Relaxed structures from a DFT study of Th at the Σ9 (221)[1-10] symmetric tilt grain boundary in fcc Ir

They can include metastable forms and reference structures, such as a clean host or a free molecule. Learned potentials proposed many of the starting structures, and made any amorphous part.

A periodic cell (Ir151Th), relaxed in r2SCAN with the first 24 atoms held:
152
Lattice="5.4376 8.1564 0 -5.4376 8.1564 0 0 0 24.9579" pbc="T T T"
Ir -3.399 6.175 0.545
Ir -0.68 6.175 0.545
Ir 2.039 6.175 0.545
Ir -0.68 14.331 0.545
Ir -4.758 8.354 1.165
Ir -2.039 8.355 1.165
Ir 0.68 8.355 1.165
Ir 3.399 8.355 1.165
Ir -0.68 2.534 1.722
Ir -3.399 10.689 1.722
Ir -0.68 10.69 1.722
Ir 2.039 10.69 1.722
Ir -2.039 6.612 23.236
Ir 0.68 6.612 23.236
Ir 3.399 6.612 23.236
Ir 0.68 14.768 23.236
Ir -0.68 4.277 23.792
Ir 2.039 4.277 23.792
Ir -0.68 12.433 23.792
Ir 2.039 12.433 23.792
Ir 0.68 2.096 24.413
Ir -2.039 10.253 24.413
Ir 0.68 10.253 24.413
Ir 3.399 10.253 24.413
Ir -2.04 4.758 2.388
Ir 0.68 4.759 2.388
Ir -2.04 12.914 2.392
Ir 0.677 12.916 2.388
Ir -3.398 7.023 3.045
Ir -0.681 7.024 3.045
Ir 2.04 7.025 3.047
Ir -0.681 15.181 3.048
Ir 0.678 1.147 3.662
Ir -2.04 9.301 3.677
Ir 0.681 9.304 3.662
Ir 3.398 9.303 3.67
Ir -0.679 3.404 4.29
Ir 2.036 3.407 4.294
Ir -0.679 11.564 4.294
Ir 2.037 11.561 4.291
Ir -2.041 5.668 4.953
Ir 0.68 5.668 4.951
Ir 3.397 5.67 4.967
Ir 0.677 13.824 4.951
Ir -3.406 7.952 5.584
Ir -0.673 7.953 5.583
Ir 2.04 7.957 5.584
Ir 4.756 7.957 5.584
Ir 0.683 2.049 6.218
Ir -2.04 10.206 6.193
Ir 0.674 10.206 6.219
Ir 3.397 10.205 6.223
Ir -0.68 4.295 6.852
Ir 2.044 4.293 6.869
Ir -0.686 12.449 6.87
Ir 2.037 12.451 6.851
Ir -2.038 6.592 7.468
Ir 0.67 6.586 7.461
Ir 3.399 6.573 7.496
Ir 0.689 14.743 7.461
Ir -3.392 8.863 8.139
Ir -0.688 8.862 8.139
Ir 2.035 8.854 8.142
Ir 4.76 8.855 8.142
Ir 0.692 2.955 8.783
Ir -2.041 11.111 8.814
Ir 0.666 11.111 8.783
Ir 3.398 11.105 8.784
Ir -3.393 5.232 9.381
Ir -0.688 5.231 9.38
Ir 2.03 5.223 9.409
Ir -0.673 13.379 9.411
Ir -4.747 7.481 10.002
Ir -2.04 7.493 10.037
Ir 0.665 7.48 10.001
Ir 3.397 7.481 10.047
Ir -0.679 1.557 10.732
Ir -3.425 9.697 10.709
Ir -0.654 9.696 10.711
Ir 2.039 9.713 10.731
Ir 0.596 3.858 11.247
Ir 0.761 12.014 11.246
Ir -2.041 3.899 11.329
Ir -3.396 6.078 11.908
Ir -0.686 6.079 11.907
Ir 1.93 6.312 11.926
Th -2.04 12.177 11.877
Ir -0.574 14.469 11.927
Ir 0.708 1.946 13.016
Ir -2.039 9.848 13.008
Ir 0.651 10.104 13.016
Ir 3.398 10.128 13.03
Ir -3.439 7.854 13.726
Ir -0.641 7.853 13.725
Ir 2.049 7.995 13.739
Ir 4.747 7.996 13.74
Ir -2.041 5.568 14.181
Ir 0.674 5.589 14.205
Ir 0.681 13.745 14.204
Ir 3.396 5.698 14.273
Ir -0.666 3.381 14.888
Ir 2.046 3.367 14.891
Ir -0.69 11.524 14.89
Ir 2.022 11.536 14.889
Ir 0.689 1.133 15.567
Ir -2.04 9.24 15.584
Ir 0.67 9.289 15.566
Ir 3.398 9.313 15.589
Ir -3.401 6.975 16.196
Ir -0.677 6.975 16.196
Ir 2.03 7.012 16.205
Ir -0.67 15.167 16.205
Ir -2.04 4.733 16.796
Ir 0.694 4.731 16.794
Ir -2.04 12.899 16.801
Ir 0.664 12.888 16.794
Ir -0.674 2.487 17.48
Ir -3.389 10.628 17.487
Ir -0.688 10.628 17.486
Ir 2.034 10.643 17.481
Ir -2.04 8.334 18.105
Ir -4.752 8.351 18.107
Ir 0.672 8.352 18.107
Ir 3.398 8.356 18.104
Ir -3.402 6.092 18.737
Ir -0.677 6.092 18.737
Ir 2.04 6.105 18.738
Ir -0.68 14.261 18.739
Ir -2.04 3.862 19.371
Ir 0.684 3.862 19.374
Ir -2.039 12.023 19.375
Ir 0.676 12.018 19.374
Ir -0.678 1.577 19.996
Ir -3.396 9.73 20.002
Ir -0.683 9.731 20.002
Ir 2.037 9.733 19.996
Ir -4.757 7.465 20.665
Ir -2.04 7.462 20.668
Ir 0.678 7.465 20.665
Ir 3.399 7.467 20.666
Ir -3.399 5.211 21.293
Ir -0.68 5.211 21.293
Ir 2.04 5.214 21.293
Ir -0.681 13.37 21.293
Ir 0.681 2.939 21.909
Ir -2.039 11.097 21.913
Ir 0.679 11.095 21.909
Ir 3.399 11.095 21.909
Ir -3.398 8.831 22.562
Ir -0.679 8.831 22.563
Ir 2.04 8.833 22.562
Ir 4.759 8.833 22.562

A periodic cell (Ir151Th), relaxed in r2SCAN with the first 24 atoms held:
152
Lattice="5.4376 8.1564 0 -5.4376 8.1564 0 0 0 24.9579" pbc="T T T"
Ir -3.399 6.175 0.545
Ir -0.68 6.175 0.545
Ir 2.039 6.175 0.545
Ir -0.68 14.331 0.545
Ir -4.758 8.354 1.165
Ir -2.039 8.355 1.165
Ir 0.68 8.355 1.165
Ir 3.399 8.355 1.165
Ir -0.68 2.534 1.722
Ir -3.399 10.689 1.722
Ir -0.68 10.69 1.722
Ir 2.039 10.69 1.722
Ir -2.039 6.612 23.236
Ir 0.68 6.612 23.236
Ir 3.399 6.612 23.236
Ir 0.68 14.768 23.236
Ir -0.68 4.277 23.792
Ir 2.039 4.277 23.792
Ir -0.68 12.433 23.792
Ir 2.039 12.433 23.792
Ir 0.68 2.096 24.413
Ir -2.039 10.253 24.413
Ir 0.68 10.253 24.413
Ir 3.399 10.253 24.413
Ir -2.039 4.757 2.397
Ir 0.68 4.756 2.392
Ir -2.04 12.915 2.409
Ir 0.68 12.914 2.392
Ir -3.399 7.023 3.048
Ir -0.679 7.023 3.048
Ir 2.038 7.024 3.047
Ir -0.679 15.181 3.047
Ir 0.679 1.138 3.663
Ir -2.039 9.294 3.667
Ir 0.68 9.294 3.663
Ir 3.398 9.296 3.677
Ir -0.68 3.396 4.292
Ir 2.031 3.393 4.297
Ir -0.673 11.55 4.296
Ir 2.039 11.552 4.292
Ir 3.398 5.664 4.934
Ir -2.04 5.663 4.965
Ir 0.682 5.668 4.958
Ir 0.676 13.824 4.958
Ir -3.399 7.946 5.589
Ir -0.679 7.945 5.589
Ir 4.756 7.95 5.597
Ir 2.041 7.95 5.597
Ir 0.695 2.044 6.202
Ir -2.038 10.191 6.222
Ir 0.665 10.2 6.202
Ir 3.4 10.194 6.224
Ir -0.672 4.284 6.854
Ir 2.051 4.298 6.857
Ir 2.03 12.44 6.854
Ir -0.693 12.454 6.857
Ir -2.038 6.557 7.488
Ir 0.694 6.563 7.491
Ir 3.399 6.575 7.492
Ir 0.667 14.719 7.492
Ir -3.395 8.826 8.15
Ir -0.682 8.826 8.151
Ir 2.033 8.826 8.159
Ir 4.766 8.827 8.16
Ir 0.69 2.927 8.737
Ir 0.667 11.083 8.737
Ir -2.04 11.076 8.759
Ir 3.398 11.083 8.763
Ir -3.399 5.202 9.405
Ir -0.679 5.202 9.406
Ir 2.043 5.208 9.412
Ir -0.685 13.366 9.411
Ir -4.667 7.441 10.006
Ir 0.588 7.44 10.006
Ir -2.04 7.459 10.104
Th 3.398 7.579 10.634
Ir -0.607 1.686 10.688
Ir -0.684 9.679 10.749
Ir 1.966 9.843 10.69
Ir -3.395 9.676 10.751
Ir -2.041 11.964 11.242
Ir 0.67 3.845 11.267
Ir -2.039 3.891 11.297
Ir 0.688 12.002 11.266
Ir -3.417 6.026 11.952
Ir -0.663 6.027 11.952
Ir 2.005 5.782 12.131
Ir -0.649 13.937 12.132
Ir 0.68 1.969 13.027
Ir -2.038 10.124 13.028
Ir 0.679 10.125 13.028
Ir 3.398 10.127 13.01
Ir 2.036 7.923 13.679
Ir 4.76 7.924 13.678
Ir -3.404 7.951 13.658
Ir -0.677 7.95 13.659
Ir -2.041 5.634 14.234
Ir 0.636 5.649 14.311
Ir 3.395 5.631 14.327
Ir 0.72 13.806 14.311
Ir -0.684 3.383 14.887
Ir 2.034 3.385 14.901
Ir -0.677 11.542 14.899
Ir 2.04 11.539 14.887
Ir 3.397 9.28 15.537
Ir 0.674 1.132 15.554
Ir -2.041 9.289 15.551
Ir 0.682 9.288 15.555
Ir -3.393 7.028 16.193
Ir -0.686 7.028 16.193
Ir 2.037 7.019 16.208
Ir -0.679 15.175 16.207
Ir 0.673 4.746 16.811
Ir -2.04 4.751 16.8
Ir -2.04 12.897 16.817
Ir 0.685 12.903 16.811
Ir -0.683 2.485 17.468
Ir -3.4 10.644 17.477
Ir -0.679 10.645 17.476
Ir 2.041 10.642 17.468
Ir -4.755 8.366 18.109
Ir -2.04 8.369 18.109
Ir 0.674 8.366 18.109
Ir 3.397 8.367 18.105
Ir -3.397 6.116 18.735
Ir -0.682 6.116 18.735
Ir 2.037 6.112 18.74
Ir -0.679 14.269 18.739
Ir -2.039 3.869 19.368
Ir 0.677 3.868 19.373
Ir -2.04 12.023 19.379
Ir 0.682 12.025 19.373
Ir -0.681 1.587 19.997
Ir -3.4 9.747 20.002
Ir -0.679 9.747 20.002
Ir 2.038 9.744 19.997
Ir -4.758 7.475 20.665
Ir -2.04 7.476 20.666
Ir 0.679 7.475 20.665
Ir 3.398 7.474 20.665
Ir -3.399 5.219 21.288
Ir -0.681 5.219 21.289
Ir 2.037 5.217 21.288
Ir -0.68 13.373 21.288
Ir 0.679 2.943 21.914
Ir -2.039 11.1 21.915
Ir 0.681 11.101 21.913
Ir 3.399 11.101 21.91
Ir -3.398 8.836 22.564
Ir -0.679 8.836 22.564
Ir 2.04 8.836 22.562
Ir 4.758 8.835 22.562

A periodic cell (Ir151Th), relaxed in r2SCAN with the first 24 atoms held:
152
Lattice="5.4376 8.1564 0 -5.4376 8.1564 0 0 0 24.9579" pbc="T T T"
Ir -3.399 6.175 0.545
Ir -0.68 6.175 0.545
Ir 2.039 6.175 0.545
Ir -0.68 14.331 0.545
Ir -4.758 8.354 1.165
Ir -2.039 8.355 1.165
Ir 0.68 8.355 1.165
Ir 3.399 8.355 1.165
Ir -0.68 2.534 1.722
Ir -3.399 10.689 1.722
Ir -0.68 10.69 1.722
Ir 2.039 10.69 1.722
Ir -2.039 6.612 23.236
Ir 0.68 6.612 23.236
Ir 3.399 6.612 23.236
Ir 0.68 14.768 23.236
Ir -0.68 4.277 23.792
Ir 2.039 4.277 23.792
Ir -0.68 12.433 23.792
Ir 2.039 12.433 23.792
Ir 0.68 2.096 24.413
Ir -2.039 10.253 24.413
Ir 0.68 10.253 24.413
Ir 3.399 10.253 24.413
Ir -2.042 4.746 2.378
Ir 0.682 4.746 2.378
Ir -2.038 12.906 2.392
Ir 0.678 12.906 2.392
Ir -3.4 7.011 3.047
Ir 2.041 7.011 3.046
Ir -0.68 15.173 3.047
Ir -0.68 7.004 3.05
Ir 0.679 1.131 3.668
Ir -2.041 9.286 3.665
Ir 0.682 9.285 3.665
Ir 3.399 9.287 3.667
Ir -0.68 3.382 4.282
Ir 2.042 3.379 4.287
Ir -0.68 11.537 4.301
Ir 2.035 11.535 4.287
Ir -2.046 5.634 4.939
Ir 0.685 5.634 4.939
Ir 3.403 5.645 4.959
Ir 0.674 13.801 4.959
Ir -0.68 7.914 5.547
Ir -3.403 7.928 5.587
Ir 2.043 7.929 5.586
Ir 4.758 7.929 5.588
Ir 0.68 2.019 6.221
Ir -2.037 10.17 6.226
Ir 0.679 10.169 6.227
Ir 3.399 10.174 6.221
Ir -0.679 4.262 6.847
Ir 2.029 4.269 6.832
Ir 2.05 12.425 6.832
Ir -0.68 12.411 6.868
Ir -2.039 6.525 7.446
Ir 0.681 6.525 7.445
Ir 3.404 6.539 7.484
Ir 0.677 14.696 7.484
Ir -0.679 8.792 8.101
Ir 2.038 8.818 8.149
Ir -3.397 8.819 8.15
Ir 4.758 8.814 8.156
Ir 0.676 2.913 8.768
Ir 0.674 11.05 8.812
Ir -2.034 11.051 8.81
Ir 3.403 11.07 8.768
Ir 2.073 5.121 9.389
Ir -0.68 5.177 9.392
Ir -0.679 13.308 9.416
Ir 2.004 13.279 9.389
Ir -2.156 7.346 9.948
Ir 0.797 7.347 9.948
Ir -4.776 7.444 10.064
Ir 3.418 7.443 10.064
Ir -3.501 9.706 10.737
Ir 2.141 9.705 10.736
Ir -0.679 1.511 10.782
Th -0.68 9.335 11.013
Ir -2.038 3.884 11.298
Ir 0.677 3.884 11.298
Ir -2.048 12.057 11.327
Ir 0.69 12.058 11.324
Ir -3.395 6.071 11.938
Ir -0.681 6.09 11.925
Ir 2.035 6.071 11.938
Ir -0.681 14.224 11.941
Ir 0.666 2.022 13.052
Ir -2.13 10.249 13.14
Ir 3.415 10.178 13.052
Ir 0.77 10.252 13.139
Ir -3.395 7.988 13.663
Ir -0.68 8.004 13.713
Ir 2.034 7.99 13.66
Ir 4.757 7.983 13.656
Ir -2.028 5.679 14.214
Ir 0.665 5.678 14.216
Ir 3.397 5.654 14.223
Ir 0.677 13.811 14.224
Ir -0.68 3.442 14.908
Ir 2.005 3.464 14.948
Ir -0.681 11.591 14.926
Ir 2.071 11.62 14.948
Ir 0.679 1.16 15.556
Ir -2.037 9.314 15.591
Ir 0.676 9.315 15.59
Ir 3.398 9.318 15.556
Ir -3.399 7.045 16.178
Ir -0.68 7.039 16.231
Ir 2.04 7.045 16.177
Ir -0.68 15.2 16.174
Ir -2.036 4.793 16.813
Ir 0.676 4.793 16.814
Ir -2.041 12.949 16.818
Ir 0.681 12.949 16.818
Ir -0.68 2.512 17.476
Ir -3.404 10.671 17.487
Ir -0.68 10.673 17.482
Ir 2.044 10.671 17.487
Ir -4.761 8.383 18.102
Ir -2.043 8.382 18.119
Ir 0.682 8.382 18.118
Ir 3.399 8.383 18.101
Ir -3.398 6.139 18.743
Ir 2.038 6.14 18.743
Ir -0.68 14.294 18.738
Ir -0.68 6.138 18.753
Ir -2.038 3.891 19.375
Ir 0.678 3.891 19.375
Ir -2.04 12.045 19.373
Ir 0.68 12.046 19.373
Ir -0.68 1.6 19.998
Ir -3.402 9.758 20.003
Ir -0.68 9.756 20.003
Ir 2.041 9.758 20.003
Ir -4.759 7.489 20.668
Ir -2.043 7.49 20.677
Ir 0.683 7.491 20.676
Ir 3.399 7.49 20.668
Ir -3.4 5.231 21.293
Ir -0.68 5.232 21.291
Ir 2.039 5.231 21.293
Ir -0.681 13.386 21.289
Ir 0.679 2.953 21.911
Ir -2.04 11.109 21.91
Ir 0.681 11.109 21.91
Ir 3.4 11.11 21.91
Ir -3.399 8.843 22.568
Ir -0.679 8.844 22.569
Ir 2.041 8.843 22.569
Ir 4.758 8.842 22.566

A periodic cell (Ir151Th), relaxed in r2SCAN with the first 24 atoms held:
152
Lattice="5.4376 8.1564 0 -5.4376 8.1564 0 0 0 24.9579" pbc="T T T"
Ir -3.399 6.175 0.545
Ir -0.68 6.175 0.545
Ir 2.039 6.175 0.545
Ir -0.68 14.331 0.545
Ir -4.758 8.354 1.165
Ir -2.039 8.355 1.165
Ir 0.68 8.355 1.165
Ir 3.399 8.355 1.165
Ir -0.68 2.534 1.722
Ir -3.399 10.689 1.722
Ir -0.68 10.69 1.722
Ir 2.039 10.69 1.722
Ir -2.039 6.612 23.236
Ir 0.68 6.612 23.236
Ir 3.399 6.612 23.236
Ir 0.68 14.768 23.236
Ir -0.68 4.277 23.792
Ir 2.039 4.277 23.792
Ir -0.68 12.433 23.792
Ir 2.039 12.433 23.792
Ir 0.68 2.096 24.413
Ir -2.039 10.253 24.413
Ir 0.68 10.253 24.413
Ir 3.399 10.253 24.413
Ir -2.039 4.75 2.387
Ir 0.679 4.75 2.388
Ir -2.041 12.907 2.379
Ir 0.68 12.907 2.379
Ir -3.397 7.011 3.045
Ir -0.68 7.011 3.045
Ir 2.037 7.012 3.046
Ir -0.68 15.167 3.045
Ir 0.678 1.129 3.659
Ir -2.038 9.287 3.655
Ir 0.678 9.287 3.656
Ir 3.4 9.285 3.659
Ir -0.68 3.383 4.29
Ir 2.037 3.383 4.283
Ir -0.68 11.54 4.288
Ir 2.04 11.54 4.283
Ir 3.395 5.642 4.943
Ir 0.681 13.797 4.942
Ir -2.039 5.644 4.954
Ir 0.677 5.643 4.954
Ir -3.397 7.929 5.571
Ir -0.679 7.929 5.575
Ir 2.04 7.929 5.57
Ir 4.759 7.924 5.578
Ir 0.677 2.016 6.209
Ir -2.042 10.168 6.205
Ir 0.683 10.168 6.205
Ir 3.402 10.173 6.209
Ir -0.68 12.405 6.819
Ir -0.681 4.257 6.857
Ir 2.034 4.258 6.851
Ir 2.042 12.414 6.852
Ir -2.034 6.542 7.47
Ir 0.677 6.544 7.471
Ir 3.397 6.536 7.455
Ir 0.685 14.692 7.455
Ir -3.372 8.832 8.102
Ir -0.679 8.813 8.143
Ir 2.013 8.832 8.101
Ir 4.758 8.803 8.131
Ir 0.678 2.887 8.775
Ir 3.4 11.042 8.776
Ir -2.04 11.053 8.751
Ir 0.68 11.053 8.752
Ir -3.399 5.177 9.401
Ir -0.679 5.179 9.392
Ir 2.042 5.178 9.4
Ir -0.679 13.313 9.354
Ir -2.025 7.447 10.036
Ir 0.665 7.448 10.038
Ir -4.683 7.456 9.959
Ir 3.323 7.459 9.958
Ir -0.681 1.445 10.776
Ir -3.412 9.623 10.766
Ir 2.05 9.621 10.769
Ir -0.681 9.664 10.759
Ir -2.086 11.951 11.215
Ir 0.725 11.953 11.217
Ir -2.021 3.811 11.258
Ir 0.663 3.812 11.257
Ir -3.299 6.008 11.925
Ir -0.68 6.023 11.938
Ir 1.939 6.007 11.924
Th -0.681 14.329 12.031
Ir -2.039 10.167 13.032
Ir 0.681 10.168 13.032
Ir 0.692 2.027 13.051
Ir 3.387 10.183 13.052
Ir -3.412 7.966 13.648
Ir -0.68 7.979 13.649
Ir 2.051 7.966 13.645
Ir 4.758 8.102 13.818
Ir -2.023 5.663 14.238
Ir 0.662 5.664 14.238
Ir 3.297 5.675 14.358
Ir 0.779 13.83 14.358
Ir -0.681 3.43 14.911
Ir 2.044 3.425 14.901
Ir -0.682 11.603 14.879
Ir 2.033 11.582 14.901
Ir 0.71 1.193 15.61
Ir -2.03 9.326 15.552
Ir 0.67 9.325 15.552
Ir 3.368 9.349 15.611
Ir -3.383 7.075 16.21
Ir -0.68 7.05 16.179
Ir 2.024 7.076 16.211
Ir -0.68 15.189 16.221
Ir -2.037 4.786 16.815
Ir 0.678 4.787 16.814
Ir -2.034 12.934 16.843
Ir 0.673 12.934 16.843
Ir -0.681 2.521 17.489
Ir -3.393 10.676 17.485
Ir -0.68 10.668 17.479
Ir 2.032 10.676 17.485
Ir -4.756 8.388 18.12
Ir -2.033 8.39 18.111
Ir 0.672 8.391 18.112
Ir 3.396 8.387 18.122
Ir -3.397 6.137 18.745
Ir -0.68 6.137 18.738
Ir 2.037 6.137 18.746
Ir -0.68 14.292 18.763
Ir -2.039 3.892 19.377
Ir 0.68 3.891 19.377
Ir -2.035 12.047 19.39
Ir 0.677 12.046 19.39
Ir -0.68 1.603 20.006
Ir -3.395 9.763 20.006
Ir -0.68 9.764 20.009
Ir 2.036 9.763 20.006
Ir -4.758 7.491 20.674
Ir -2.038 7.49 20.669
Ir 0.678 7.49 20.669
Ir 3.398 7.491 20.674
Ir -3.398 5.232 21.296
Ir -0.68 5.231 21.292
Ir 2.037 5.231 21.295
Ir -0.68 13.39 21.305
Ir 0.68 2.954 21.913
Ir -2.04 11.11 21.918
Ir 0.681 11.11 21.918
Ir 3.399 11.11 21.913
Ir -3.398 8.843 22.569
Ir -0.68 8.843 22.567
Ir 2.039 8.843 22.569
Ir 4.759 8.843 22.568

A periodic cell (Ir151Th), relaxed in r2SCAN with the first 24 atoms held:
152
Lattice="5.4376 8.1564 0 -5.4376 8.1564 0 0 0 24.9579" pbc="T T T"
Ir -3.399 6.175 0.545
Ir -0.68 6.175 0.545
Ir 2.039 6.175 0.545
Ir -0.68 14.331 0.545
Ir -4.758 8.354 1.165
Ir -2.039 8.355 1.165
Ir 0.68 8.355 1.165
Ir 3.399 8.355 1.165
Ir -0.68 2.534 1.722
Ir -3.399 10.689 1.722
Ir -0.68 10.69 1.722
Ir 2.039 10.69 1.722
Ir -2.039 6.612 23.236
Ir 0.68 6.612 23.236
Ir 3.399 6.612 23.236
Ir 0.68 14.768 23.236
Ir -0.68 4.277 23.792
Ir 2.039 4.277 23.792
Ir -0.68 12.433 23.792
Ir 2.039 12.433 23.792
Ir 0.68 2.096 24.413
Ir -2.039 10.253 24.413
Ir 0.68 10.253 24.413
Ir 3.399 10.253 24.413
Ir -2.039 4.75 2.389
Ir 0.68 4.748 2.385
Ir -2.039 12.907 2.398
Ir 0.679 12.904 2.386
Ir 2.041 7.015 3.046
Ir -0.68 15.172 3.046
Ir -3.404 7.007 3.052
Ir -0.673 7.008 3.051
Ir -2.04 9.281 3.641
Ir 0.679 1.128 3.67
Ir 0.68 9.285 3.669
Ir 3.398 9.286 3.671
Ir -0.679 3.378 4.293
Ir 2.041 3.381 4.294
Ir -0.681 11.536 4.294
Ir 2.039 11.535 4.293
Ir 0.667 5.653 4.931
Ir 0.693 13.81 4.931
Ir -2.038 5.638 4.963
Ir 3.398 5.644 4.963
Ir -3.398 7.92 5.585
Ir -0.679 7.92 5.585
Ir 2.039 7.927 5.59
Ir 4.759 7.927 5.591
Ir 0.693 2.013 6.235
Ir -2.038 10.165 6.196
Ir 0.669 10.169 6.236
Ir 3.399 10.168 6.23
Ir 2.025 4.272 6.846
Ir -0.663 12.428 6.847
Ir -0.682 4.259 6.855
Ir 2.043 12.415 6.854
Ir -2.038 6.527 7.487
Ir 0.696 6.501 7.47
Ir 3.4 6.537 7.488
Ir 0.665 14.659 7.471
Ir -3.437 8.75 8.12
Ir -0.639 8.751 8.119
Ir 2.041 8.803 8.167
Ir 4.759 8.804 8.165
Ir 0.598 2.905 8.767
Ir 0.763 11.061 8.765
Ir 3.399 11.058 8.806
Th -2.038 10.988 9.083
Ir -3.399 5.181 9.418
Ir -0.679 5.181 9.418
Ir 2.013 5.266 9.419
Ir -0.651 13.424 9.418
Ir -2.04 7.434 10.062
Ir -4.753 7.459 10.086
Ir 0.676 7.458 10.083
Ir 3.399 7.467 10.064
Ir -0.681 1.516 10.793
Ir 2.038 9.673 10.789
Ir -3.46 9.459 11.016
Ir -0.619 9.453 11.019
Ir 0.704 3.843 11.297
Ir -2.039 3.858 11.299
Ir 0.654 11.997 11.295
Ir -2.04 12.143 11.614
Ir -3.404 6.017 11.947
Ir -0.676 6.018 11.946
Ir 2.007 6.099 11.954
Ir -0.649 14.256 11.954
Ir 0.647 2.058 13.098
Ir -2.04 10.196 13.119
Ir 0.712 10.214 13.098
Ir 3.399 10.191 13.061
Ir -3.405 8.006 13.621
Ir -0.674 8.008 13.619
Ir 2.042 7.999 13.668
Ir 4.753 8 13.667
Ir -2.041 5.681 14.226
Ir 0.672 5.673 14.236
Ir 3.397 5.672 14.229
Ir 0.683 13.83 14.235
Ir 2.032 3.445 14.931
Ir -0.689 3.451 14.919
Ir -0.674 11.601 14.931
Ir 2.046 11.607 14.919
Ir 0.676 1.165 15.567
Ir -2.039 9.311 15.568
Ir 0.682 9.321 15.566
Ir 3.397 9.327 15.567
Ir 2.038 7.05 16.18
Ir -3.399 7.052 16.174
Ir -0.68 7.051 16.174
Ir -0.679 15.206 16.179
Ir -2.039 4.804 16.813
Ir 0.677 4.797 16.812
Ir -2.039 12.953 16.814
Ir 0.682 12.954 16.812
Ir -0.68 2.519 17.476
Ir -3.398 10.67 17.477
Ir -0.681 10.67 17.477
Ir 2.038 10.677 17.476
Ir -4.759 8.384 18.106
Ir -2.04 8.382 18.106
Ir 0.679 8.385 18.105
Ir 3.398 8.387 18.104
Ir -3.398 6.143 18.742
Ir -0.68 6.143 18.742
Ir 2.038 6.14 18.738
Ir -0.679 14.297 18.738
Ir -2.039 3.892 19.368
Ir 0.68 3.89 19.37
Ir -2.039 12.047 19.371
Ir 0.679 12.047 19.369
Ir -0.68 1.603 19.997
Ir -3.399 9.759 19.998
Ir -0.68 9.759 19.998
Ir 2.039 9.76 19.998
Ir -4.758 7.491 20.669
Ir -2.039 7.491 20.671
Ir 0.68 7.491 20.669
Ir 3.398 7.491 20.667
Ir -3.4 5.232 21.289
Ir -0.68 5.233 21.289
Ir 2.039 5.231 21.29
Ir -0.68 13.387 21.29
Ir 0.679 2.953 21.909
Ir -2.039 11.11 21.908
Ir 0.68 11.109 21.909
Ir 3.399 11.11 21.909
Ir -3.397 8.843 22.567
Ir -0.68 8.843 22.567
Ir 2.04 8.843 22.566
Ir 4.758 8.843 22.565
